Relaxed structures from a DFT study of interstitial C near the interface of SiO2 on 4H-SiC(1-100)

They can include metastable forms and reference structures, such as a clean host or a free molecule. Learned potentials proposed many of the starting structures, and made any amorphous part.

A periodic cell (C81H4O69Si112, charge -1, net moment 1 μB), relaxed in r2SCAN:
266
Lattice="12.3112 0 0 0 10.0772 0 -0.1149 0.7693 25.09" pbc="T T T"
Si 7.623 5.166 0.188
Si 4.532 5.277 0.178
C 7.76 7.071 0.201
C 1.493 7.183 0.235
C 4.607 7.191 0.154
H 3.047 10.03 0.179
Si 10.75 5.144 0.339
Si 1.482 5.291 0.312
C 10.742 7.037 0.358
Si 12.294 2.649 1.147
Si 6.095 2.691 1.145
Si 3.031 2.778 1.128
C 9.156 4.541 1.118
C 6.077 4.576 1.052
Si 3.058 7.762 1.138
Si 6.163 7.773 1.06
Si 9.184 2.697 1.225
C 12.298 4.536 1.159
C 3.037 4.675 1.182
Si 9.216 7.761 1.191
Si 12.278 7.761 1.176
C 3.047 9.629 1.202
C 12.232 9.639 1.183
C 6.167 9.655 1.164
C 9.191 9.655 1.176
Si 1.498 0.194 2.042
Si 4.593 0.204 2.039
C 1.522 2.083 2.013
C 4.557 2.1 2.011
Si 7.663 0.194 2.096
Si 10.724 0.187 2.094
C 7.634 2.089 2.07
C 10.743 2.082 2.064
Si 6.112 5.216 2.883
Si 9.184 5.214 2.908
Si 12.281 5.2 2.938
C 3.054 7.136 2.92
C 6.151 7.118 2.854
C 9.21 7.112 2.935
C 12.279 7.101 2.925
Si 3.046 5.244 2.954
Si 1.511 2.703 3.805
Si 4.563 2.704 3.822
Si 7.651 2.706 3.837
Si 10.744 2.704 3.832
C 1.501 4.587 3.821
C 4.588 4.592 3.806
C 7.654 4.595 3.793
C 10.727 4.593 3.808
Si 1.502 7.747 3.817
Si 7.671 7.75 3.804
Si 10.748 7.734 3.831
Si 4.603 7.751 3.795
C 1.495 9.634 3.811
C 4.598 9.642 3.817
C 7.665 9.635 3.849
C 10.735 9.622 3.848
Si 3.044 0.169 4.728
Si 6.117 0.19 4.742
Si 9.205 0.184 4.736
Si 12.281 0.185 4.722
C 3.026 2.083 4.679
C 6.118 2.092 4.727
C 9.205 2.082 4.715
C 12.277 2.083 4.705
Si 1.471 5.218 5.595
Si 4.587 5.212 5.589
Si 10.741 5.226 5.594
Si 7.702 5.263 5.566
C 1.456 7.079 5.57
C 4.601 7.097 5.566
C 7.707 7.127 5.566
C 10.743 7.117 5.602
C 6.189 4.7 6.443
Si 3.006 7.625 6.449
C 2.963 9.433 6.43
Si 3.034 2.706 6.48
Si 9.225 2.701 6.495
Si 12.263 2.708 6.489
Si 6.231 2.843 6.462
C 3.003 4.639 6.471
C 9.216 4.594 6.481
C 12.254 4.59 6.495
Si 6.164 7.686 6.46
Si 12.276 7.745 6.492
Si 9.218 7.755 6.485
C 6.171 9.545 6.477
C 9.217 9.637 6.506
C 12.276 9.631 6.496
C 4.125 1.427 7.131
Si 4.547 9.872 7.338
C 1.454 2.09 7.36
C 7.694 2.075 7.357
C 10.747 2.087 7.402
C 4.732 2.673 7.393
Si 1.532 10.255 7.358
Si 7.667 10.256 7.373
Si 10.756 10.269 7.394
Si 6.144 5.238 8.247
Si -0.038 5.222 8.277
Si 3.057 5.212 8.282
Si 9.218 5.227 8.263
C -0.029 7.119 8.284
C 3.062 7.093 8.277
C 6.162 7.114 8.258
C 9.218 7.124 8.267
Si 1.501 2.694 9.115
Si 7.673 2.699 9.128
C 7.671 4.589 9.11
Si 1.527 7.744 9.149
Si 10.764 2.712 9.188
Si 4.649 2.843 9.159
C 1.496 4.582 9.158
C 10.738 4.606 9.214
C 4.629 4.695 9.247
Si 4.629 7.668 9.185
Si 7.685 7.753 9.156
Si 10.742 7.75 9.18
C 4.614 9.521 9.171
C 1.518 9.634 9.154
C 7.692 9.639 9.154
C 10.767 9.639 9.179
C 3.092 2.064 9.901
C 6.127 2.064 9.99
C 9.211 2.081 10.034
Si 3.087 10.232 9.989
Si 6.13 10.254 9.995
C -0.001 2.098 10.117
Si -0.007 10.273 10.08
Si 9.228 10.277 10.051
Si 1.496 5.237 10.92
Si 7.658 5.233 10.856
C 1.528 7.13 10.937
C 7.689 7.136 10.948
Si 4.661 5.251 11.038
Si 10.729 5.258 11.018
C 4.674 7.117 10.99
C 10.722 7.152 10.996
Si 3.049 2.701 11.608
Si 6.087 2.671 11.736
Si 9.223 2.687 11.803
C 3.039 4.59 11.769
C 9.136 4.564 11.786
Si 3.111 7.709 11.795
Si -0.019 7.765 11.81
C 3.081 9.58 11.798
C 6.151 9.681 11.779
C 9.231 9.694 11.846
Si -0.005 2.755 11.926
C 6.225 4.548 11.887
C -0.037 4.651 11.934
Si 6.185 7.811 11.851
Si 9.187 7.817 11.879
C -0.01 9.627 11.885
C 1.621 2.053 12.649
C 4.526 2.093 12.605
C 7.623 2.118 12.657
C 10.748 2.088 12.727
Si 1.577 10.228 12.684
Si 4.599 10.279 12.659
Si 7.662 10.331 12.685
Si 10.773 10.293 12.791
O 8.722 4.943 13.165
O 3.254 6.933 13.257
O 12.246 7.107 13.318
Si 7.179 4.445 13.539
Si 2.979 5.336 13.469
O 6.398 7.495 13.482
O 8.991 7.563 13.519
Si 0.081 5.507 13.616
H 10.679 2.477 13.752
O 7.34 2.836 13.917
O 2.126 2.521 13.955
Si 3.768 2.779 14.128
H 4.63 9.821 14.066
O 1.553 5.24 14.221
O 1.721 9.726 14.224
O 7.63 9.72 14.205
O 4.001 4.408 14.347
Si 7.674 8.091 14.344
O 10.828 9.828 14.371
O 11.374 5.098 14.806
O 6.67 5.123 14.884
O 4.198 2.081 15.499
O 2.796 7.751 15.748
Si 1.762 9.008 15.662
O 7.664 7.807 15.941
Si 11.192 9.413 15.894
O 0.241 8.522 15.972
Si 11.327 4.69 16.367
Si 6.111 5.168 16.393
O 11.014 3.102 16.461
O 5.08 6.421 16.46
O 9.964 8.678 16.617
O 11.519 0.62 16.806
Si 3.99 7.537 16.834
O 2.28 10.108 16.752
Si 4.192 2.848 16.922
O 5.483 3.793 16.971
O 2.951 3.872 17.095
O 0.44 4.939 17.143
O 10.114 5.458 17.091
O 4.625 9.037 17.105
Si 8.512 8.352 17.247
O 7.406 5.281 17.308
Si 11.697 2.04 17.473
O 0.936 2.432 17.716
Si 3.583 10.16 17.726
Si 1.528 3.938 17.837
O 4.165 1.584 17.946
Si 8.798 5.541 18.03
O 7.774 9.64 17.962
O 3.254 7.108 18.219
O 8.685 7.152 18.362
O 11.033 2.15 18.936
O 8.906 4.368 19.165
O 3.176 9.6 19.195
O 1.807 4.343 19.375
Si 8.02 10.206 19.498
Si 3.331 8.02 19.559
O 9.596 9.8 19.611
O 7.891 1.79 19.782
O 4.815 7.785 20.142
Si 8.562 3.25 20.325
O 11.693 8.159 20.343
Si 11.283 2.162 20.538
O 2.083 7.603 20.471
O 7.015 9.318 20.471
Si 10.672 9.376 20.74
Si 1.208 4.343 20.877
O 0.204 3.083 21.017
O 11.541 10.719 21.043
O 9.906 2.788 21.11
O 0.384 5.737 21.062
Si 0.608 7.345 21.074
Si 6.107 8.071 21.069
O 6.925 6.673 21.23
O 7.776 4.179 21.436
O 2.443 4.148 21.94
O 9.665 8.979 21.93
Si 7.794 5.65 22.16
O 9.235 6.431 22.331
O 5.486 8.343 22.528
O 0.616 7.903 22.575
Si 9.368 7.895 23.06
O 2.935 8.965 23.109
Si 2.748 4.509 23.493
Si 1.406 8.794 23.65
Si 4.471 8.928 23.621
O 4.099 5.421 23.749
O 7.308 5.473 23.707
O 0.763 10.306 23.677
O 4.963 10.494 23.738
O 7.639 0.897 23.857
O 10.485 0.869 23.881
O 1.462 5.425 23.897
O 7.991 8.238 23.892
H 10.688 5.5 24.017
O 10.648 8.129 24.029
Si 11.976 1.038 24.561
Si 6.167 1.117 24.563
Si 9.064 1.205 24.602
O 2.864 3.26 24.562
O -0.104 2.658 24.749
O 5.959 2.728 24.748
O 9.071 2.828 24.81

A periodic cell (C81H4O69Si112), relaxed in r2SCAN:
266
Lattice="12.3112 0 0 0 10.0772 0 -0.1149 0.7693 25.09" pbc="T T T"
C 4.592 7.178 0.149
Si 7.609 5.155 0.18
Si 4.516 5.266 0.168
C 7.748 7.059 0.198
C 1.474 7.168 0.231
H 3.023 10.014 0.168
Si 10.728 5.129 0.343
Si 1.463 5.277 0.304
C 10.728 7.021 0.37
C 6.061 4.563 1.046
Si 6.149 7.759 1.049
Si 12.276 2.636 1.148
Si 6.082 2.678 1.131
Si 3.013 2.767 1.112
C 9.133 4.527 1.126
Si 3.041 7.747 1.124
Si 9.167 2.683 1.219
C 12.279 4.521 1.161
C 3.019 4.661 1.175
Si 9.198 7.745 1.194
Si 12.266 7.746 1.18
C 3.028 9.615 1.192
C 6.153 9.642 1.154
C 9.176 9.64 1.173
C 12.217 9.624 1.186
Si 1.482 0.179 2.032
Si 4.578 0.188 2.017
C 1.511 2.071 2.016
C 4.536 2.086 1.996
Si 7.649 0.175 2.086
Si 10.706 0.172 2.089
C 7.617 2.072 2.062
C 10.725 2.067 2.064
C 6.132 7.101 2.849
Si 3.026 5.233 2.938
Si 6.092 5.201 2.871
Si 9.156 5.197 2.915
Si 12.256 5.185 2.935
C 3.037 7.121 2.913
C 9.187 7.093 2.945
C 12.266 7.087 2.939
Si 1.492 2.689 3.8
Si 4.554 2.69 3.79
Si 7.632 2.69 3.824
Si 10.719 2.689 3.827
C 1.482 4.578 3.815
C 4.567 4.582 3.798
C 7.62 4.578 3.806
C 10.701 4.577 3.814
Si 1.495 7.731 3.818
Si 4.586 7.734 3.78
Si 7.644 7.718 3.811
Si 10.727 7.718 3.832
C 1.481 9.618 3.812
C 4.58 9.622 3.799
C 7.651 9.607 3.842
C 10.716 9.607 3.847
Si 3.03 0.164 4.69
Si 6.107 0.166 4.707
Si 9.184 0.168 4.73
Si 12.261 0.17 4.712
C 3.022 2.058 4.681
C 6.096 2.062 4.684
C 9.179 2.067 4.714
C 12.26 2.066 4.696
Si 1.467 5.206 5.582
Si 4.559 5.206 5.578
Si 7.623 5.205 5.597
Si 10.701 5.211 5.596
C 1.489 7.101 5.601
C 4.58 7.102 5.571
C 7.645 7.096 5.592
C 10.721 7.102 5.607
C 3.003 4.573 6.441
Si 3.023 2.675 6.453
Si 6.096 2.675 6.458
Si 9.181 2.693 6.491
Si 12.252 2.692 6.468
C 6.08 4.569 6.49
C 9.165 4.583 6.497
C 12.237 4.581 6.483
Si 3.039 7.72 6.479
Si 6.115 7.717 6.481
Si 9.183 7.731 6.49
Si 12.258 7.729 6.494
C 3.024 9.601 6.47
C 6.121 9.599 6.479
C 9.191 9.62 6.502
C 12.259 9.616 6.487
C 4.569 2.005 7.285
C 1.471 2.065 7.336
Si 4.573 10.214 7.341
C 7.64 2.074 7.361
C 10.727 2.078 7.385
Si 1.487 10.246 7.363
Si 7.651 10.253 7.375
Si 10.732 10.257 7.388
Si 2.963 5.195 8.207
Si 6.052 5.194 8.276
Si 9.16 5.225 8.282
Si 12.221 5.214 8.265
C 3.046 7.094 8.276
C 6.126 7.09 8.266
C 9.189 7.116 8.273
C 12.252 7.105 8.28
Si 4.542 2.62 9.041
C 4.431 4.469 9.028
Si 1.463 2.673 9.109
Si 7.637 2.705 9.138
C 1.443 4.577 9.138
Si 1.494 7.737 9.139
C 1.477 9.606 9.139
C 4.591 9.59 9.133
Si 10.73 2.708 9.174
C 7.604 4.601 9.177
C 10.694 4.602 9.202
Si 4.618 7.701 9.164
Si 7.663 7.75 9.162
Si 10.717 7.748 9.178
C 7.666 9.632 9.151
C 10.742 9.634 9.168
C 3.003 1.968 9.857
C 6.095 2.093 9.975
C 9.182 2.08 10.017
Si 3.034 10.198 9.992
Si 6.125 10.288 10.007
Si 9.209 10.275 10.046
C -0.038 2.094 10.085
Si -0.035 10.269 10.072
C 4.304 4.233 10.529
Si 1.457 5.276 10.889
Si 7.699 5.278 10.938
C 1.527 7.155 10.926
Si 10.742 5.267 11
C 4.72 7.195 11.022
C 7.699 7.175 10.963
C 10.724 7.162 10.99
Si 3.158 2.74 11.5
Si 4.939 5.457 11.553
Si 6.046 2.789 11.738
C 3.025 4.636 11.669
Si 9.232 2.694 11.784
C 9.198 4.574 11.81
Si 3.106 7.747 11.796
Si -0.022 7.788 11.808
C 3.083 9.596 11.796
C 6.165 9.745 11.786
C 9.238 9.713 11.844
Si 0.014 2.764 11.894
C -0.036 4.665 11.909
Si 9.203 7.843 11.888
Si 6.232 7.912 11.876
C -0.008 9.646 11.877
C 6.419 4.633 12.176
C 1.658 2.091 12.576
C 4.534 2.122 12.609
C 7.631 2.156 12.644
C 10.764 2.107 12.703
Si 1.581 10.273 12.672
Si 4.602 10.322 12.661
Si 7.68 10.378 12.687
Si 10.782 10.317 12.786
O 8.963 4.877 13.244
O 3.256 6.966 13.257
O 12.245 7.116 13.307
Si 2.989 5.368 13.443
O 6.403 7.553 13.499
O 8.987 7.568 13.52
Si 0.067 5.515 13.597
H 10.691 2.507 13.724
Si 7.436 4.421 13.711
O 2.113 2.578 13.888
O 7.47 2.795 13.968
Si 3.743 2.803 14.1
O 1.561 5.237 14.149
H 4.626 9.837 14.057
O 1.73 9.771 14.21
O 7.657 9.757 14.204
O 4.014 4.441 14.299
Si 7.692 8.13 14.367
O 10.834 9.845 14.357
O 11.401 5.104 14.808
O 6.912 5.122 15.04
O 4.155 2.119 15.48
Si 1.773 9.036 15.646
O 2.807 7.778 15.723
O 0.255 8.535 15.94
Si 11.212 9.434 15.882
O 7.686 7.834 15.958
Si 11.297 4.696 16.368
O 5.087 6.44 16.387
O 11.006 3.106 16.461
Si 6.141 5.204 16.462
O 9.984 8.707 16.606
O 2.285 10.128 16.741
O 11.556 0.635 16.787
Si 4.009 7.561 16.804
Si 4.173 2.882 16.906
O 5.477 3.811 16.938
O 10.024 5.438 17.022
O 2.938 3.918 17.073
O 4.637 9.064 17.076
O 0.398 4.964 17.164
Si 8.547 8.379 17.263
Si 11.706 2.051 17.469
O 7.3 5.371 17.538
O 0.941 2.46 17.703
Si 3.594 10.181 17.71
Si 1.518 3.97 17.828
O 4.158 1.614 17.925
O 7.79 9.658 17.969
Si 8.793 5.569 18.073
O 3.288 7.12 18.193
O 8.763 7.189 18.379
O 11.044 2.137 18.934
O 8.969 4.383 19.186
O 3.195 9.61 19.176
O 1.817 4.363 19.364
Si 3.343 8.029 19.539
Si 8.026 10.223 19.507
O 9.6 9.815 19.625
O 7.9 1.806 19.782
O 4.82 7.793 20.141
Si 8.584 3.256 20.329
O 11.695 8.162 20.327
O 2.084 7.611 20.439
Si 11.294 2.156 20.536
O 7.019 9.33 20.476
Si 10.681 9.378 20.741
Si 1.211 4.348 20.861
O 0.214 3.083 21.003
O 0.388 5.741 21.05
Si 0.613 7.347 21.049
O 9.919 2.778 21.118
Si 6.113 8.077 21.064
O 11.556 10.715 21.051
O 6.937 6.682 21.227
O 7.786 4.182 21.433
O 2.442 4.148 21.929
O 9.681 8.972 21.938
Si 7.796 5.651 22.155
O 9.238 6.424 22.344
O 5.489 8.335 22.529
O 0.612 7.896 22.556
Si 9.374 7.889 23.063
O 2.924 8.949 23.107
Si 2.734 4.499 23.481
Si 1.393 8.781 23.639
Si 4.461 8.916 23.61
O 4.084 5.41 23.746
O 7.297 5.467 23.702
O 0.756 10.294 23.681
O 4.944 10.484 23.735
O 7.627 0.885 23.851
O 10.475 0.854 23.883
O 1.443 5.407 23.894
O 7.995 8.236 23.899
H 10.661 5.482 24.023
O 10.65 8.118 24.044
Si 6.153 1.105 24.55
Si 11.964 1.022 24.558
Si 9.051 1.191 24.594
O 2.846 3.248 24.553
O 5.944 2.715 24.74
O 12.196 2.642 24.756
O 9.06 2.814 24.806

A periodic cell (C81H4O69Si112), relaxed in r2SCAN:
266
Lattice="12.3112 0 0 0 10.0772 0 -0.1149 0.7693 25.09" pbc="T T T"
C 4.611 7.175 0.144
Si 7.628 5.154 0.174
Si 4.535 5.262 0.158
C 7.767 7.057 0.195
C 1.495 7.167 0.226
H 3.042 10.011 0.162
Si 10.752 5.128 0.33
Si 1.482 5.276 0.296
C 10.748 7.019 0.361
C 6.081 4.559 1.038
Si 6.168 7.756 1.043
Si 12.298 2.635 1.142
Si 6.102 2.675 1.122
Si 3.032 2.764 1.102
C 9.158 4.525 1.112
Si 3.061 7.745 1.118
C 6.173 9.639 1.148
Si 9.19 2.68 1.21
C 12.301 4.52 1.155
C 3.039 4.659 1.165
Si 9.219 7.743 1.188
Si 12.286 7.744 1.172
C 3.048 9.612 1.186
C 9.198 9.638 1.167
C 12.238 9.622 1.18
Si 1.503 0.177 2.027
Si 4.598 0.185 2.009
C 1.532 2.069 2.01
C 4.556 2.083 1.986
Si 7.671 0.172 2.077
Si 10.728 0.17 2.084
C 7.64 2.068 2.052
C 10.747 2.066 2.059
C 6.153 7.098 2.843
Si 3.047 5.23 2.928
Si 6.115 5.198 2.858
Si 9.185 5.195 2.9
Si 12.279 5.184 2.928
C 3.057 7.119 2.907
C 9.211 7.091 2.938
C 12.288 7.085 2.932
Si 1.514 2.686 3.795
Si 4.574 2.686 3.78
Si 7.656 2.686 3.812
Si 10.743 2.687 3.823
C 1.505 4.575 3.809
C 4.588 4.578 3.783
C 7.651 4.574 3.782
C 10.727 4.575 3.809
Si 1.516 7.729 3.812
Si 4.607 7.732 3.772
Si 7.667 7.717 3.803
Si 10.75 7.716 3.828
C 1.502 9.616 3.808
C 4.6 9.619 3.792
C 7.674 9.604 3.834
C 10.739 9.605 3.843
Si 3.05 0.16 4.685
Si 6.129 0.163 4.697
Si 9.206 0.166 4.725
Si 12.283 0.168 4.711
C 3.043 2.055 4.675
C 6.119 2.057 4.67
C 9.202 2.064 4.707
C 12.284 2.066 4.696
Si 1.489 5.203 5.575
Si 4.586 5.204 5.556
Si 7.665 5.202 5.564
Si 10.732 5.21 5.594
C 1.51 7.097 5.597
C 4.6 7.1 5.564
C 7.67 7.093 5.583
C 10.745 7.101 5.604
Si 3.049 2.666 6.45
Si 6.119 2.664 6.444
C 3.029 4.568 6.429
C 6.126 4.563 6.431
Si 9.206 2.691 6.484
Si 12.277 2.692 6.47
C 9.196 4.581 6.488
C 12.267 4.582 6.49
Si -0.03 7.728 6.494
Si 3.058 7.717 6.473
Si 6.136 7.72 6.468
Si 9.207 7.729 6.486
C -0.03 9.616 6.487
C 3.04 9.594 6.465
C 6.144 9.595 6.469
C 9.214 9.618 6.497
C 4.591 1.978 7.271
C 1.497 2.066 7.343
C 7.663 2.068 7.348
Si 4.592 10.2 7.333
C 10.75 2.079 7.385
Si 1.509 10.246 7.367
Si 7.673 10.248 7.369
Si 10.752 10.257 7.387
Si 2.991 5.212 8.182
Si 6.136 5.226 8.177
Si 9.193 5.223 8.276
Si 12.259 5.219 8.278
C -0.037 7.11 8.284
C 3.063 7.096 8.276
C 6.144 7.101 8.257
C 9.209 7.114 8.269
C 4.545 4.445 8.842
Si 4.577 2.602 9.033
Si 1.489 2.684 9.116
Si 7.658 2.701 9.122
C 7.621 4.601 9.144
C 1.499 9.617 9.147
C 4.602 9.591 9.131
C 7.687 9.625 9.144
Si 10.752 2.711 9.176
C 1.497 4.587 9.158
C 10.724 4.605 9.207
Si 1.511 7.742 9.152
Si 4.626 7.7 9.179
Si 7.682 7.748 9.16
Si 10.733 7.75 9.18
C 10.76 9.638 9.169
C 3.032 2.009 9.887
C 6.129 2.063 9.958
C 9.199 2.083 10.012
Si 3.053 10.216 10.007
Si 6.144 10.268 10.001
Si 9.222 10.277 10.043
C -0.016 2.104 10.093
Si -0.02 10.277 10.078
C 4.612 4.274 10.231
Si 1.496 5.28 10.937
Si 7.657 5.275 10.919
C 1.529 7.162 10.941
Si 10.739 5.271 11.011
C 4.687 7.197 11.034
C 7.687 7.171 10.957
C 10.722 7.166 10.99
Si 4.764 5.415 11.53
Si 3.117 2.771 11.555
Si 6.056 2.767 11.72
Si 9.226 2.7 11.781
C 9.167 4.579 11.792
Si -0.027 7.792 11.814
Si 3.097 7.759 11.824
C 3.08 9.614 11.81
C 6.16 9.734 11.784
C 9.237 9.713 11.84
Si 0.006 2.777 11.908
C -0.033 4.676 11.933
C 2.992 4.659 11.857
Si 9.193 7.841 11.885
Si 6.209 7.889 11.874
C -0.007 9.653 11.883
C 6.339 4.626 12.12
C 1.645 2.104 12.604
C 4.53 2.145 12.607
C 7.625 2.151 12.637
C 10.755 2.112 12.705
Si 1.578 10.283 12.685
Si 4.604 10.336 12.663
Si 7.675 10.371 12.682
Si 10.776 10.32 12.787
O 8.881 4.901 13.215
O 3.223 6.973 13.287
O 12.22 7.128 13.315
O 6.397 7.543 13.498
O 8.984 7.573 13.517
Si 2.905 5.389 13.563
Si 0.035 5.531 13.635
H 10.678 2.51 13.726
Si 7.355 4.423 13.672
O 2.111 2.594 13.913
O 7.44 2.799 13.95
Si 3.748 2.831 14.122
H 4.637 9.865 14.063
O 1.724 9.781 14.224
O 7.65 9.754 14.199
O 1.49 5.298 14.306
O 3.974 4.464 14.383
Si 7.683 8.126 14.361
O 10.825 9.851 14.359
O 11.32 5.107 14.804
O 6.847 5.112 15.013
O 4.164 2.116 15.487
O 2.796 7.788 15.737
Si 1.761 9.043 15.659
O 0.243 8.541 15.945
Si 11.195 9.433 15.884
O 7.672 7.832 15.953
Si 11.265 4.695 16.367
O 5.075 6.451 16.396
O 10.975 3.104 16.46
Si 6.115 5.203 16.453
O 9.972 8.693 16.602
O 11.524 0.633 16.797
Si 4 7.57 16.814
O 2.269 10.132 16.759
Si 4.158 2.882 16.914
O 5.454 3.82 16.962
O 10.014 5.446 17.044
O 2.914 3.909 17.069
O 4.626 9.073 17.088
O 0.374 4.959 17.151
Si 8.531 8.376 17.259
Si 11.679 2.053 17.47
O 7.296 5.364 17.505
O 0.915 2.458 17.698
Si 3.58 10.186 17.724
Si 1.493 3.968 17.819
O 4.14 1.619 17.938
O 7.785 9.662 17.963
Si 8.771 5.57 18.075
O 3.279 7.124 18.202
O 8.732 7.19 18.382
O 11.026 2.148 18.937
O 8.941 4.385 19.19
O 3.189 9.611 19.192
O 1.793 4.364 19.355
Si 3.342 8.029 19.548
Si 8.026 10.221 19.501
O 9.601 9.812 19.618
O 7.897 1.802 19.783
O 4.823 7.792 20.142
Si 8.575 3.253 20.332
O 11.7 8.163 20.328
Si 11.286 2.16 20.538
O 2.089 7.604 20.451
O 7.023 9.327 20.471
Si 10.682 9.379 20.735
Si 1.205 4.348 20.859
O 0.208 3.084 21.008
O 11.552 10.718 21.046
O 9.912 2.781 21.123
O 0.383 5.741 21.056
Si 0.614 7.346 21.054
Si 6.121 8.073 21.059
O 6.945 6.678 21.218
O 7.779 4.175 21.441
O 2.445 4.147 21.918
O 9.682 8.972 21.932
Si 7.801 5.648 22.151
O 9.245 6.421 22.339
O 5.505 8.328 22.527
O 0.618 7.898 22.56
Si 9.382 7.886 23.057
O 2.941 8.945 23.101
Si 2.747 4.497 23.469
Si 1.411 8.781 23.635
Si 4.478 8.913 23.605
O 4.099 5.407 23.735
O 7.306 5.47 23.698
O 0.779 10.296 23.677
O 4.963 10.481 23.729
O 7.648 0.882 23.845
O 10.497 0.852 23.876
O 1.46 5.409 23.886
O 8.006 8.234 23.895
H 10.693 5.482 24.009
O 10.66 8.117 24.035
Si 6.173 1.101 24.542
O 2.861 3.247 24.543
Si 11.985 1.022 24.552
Si 9.073 1.188 24.587
O 5.964 2.711 24.731
O -0.095 2.642 24.751
O 9.084 2.811 24.798
